Relaxed structures from a DFT study of the gas-phase silylation Al(CH3)2Cl + SiHCl3 → Al(SiCl3)(CH3)Cl + CH4

They can include metastable forms and fragments. Learned potentials proposed many of the starting structures.

A free molecule (1 Al, 1 C, 4 Cl, 3 H and 1 Si atoms, singlet), relaxed in ωB97X-D3(BJ):
10
pbc="F F F"
Al -0.419 0.396 0.545
C -0.86 1.548 -0.941
H -1.954 1.62 -1.066
H -0.493 2.572 -0.757
H -0.425 1.192 -1.888
Cl -1.167 0.775 2.465
Cl 2.576 -1.438 1.74
Si 1.001 -1.568 0.439
Cl 1.784 -1.828 -1.439
Cl -0.043 -3.268 0.903
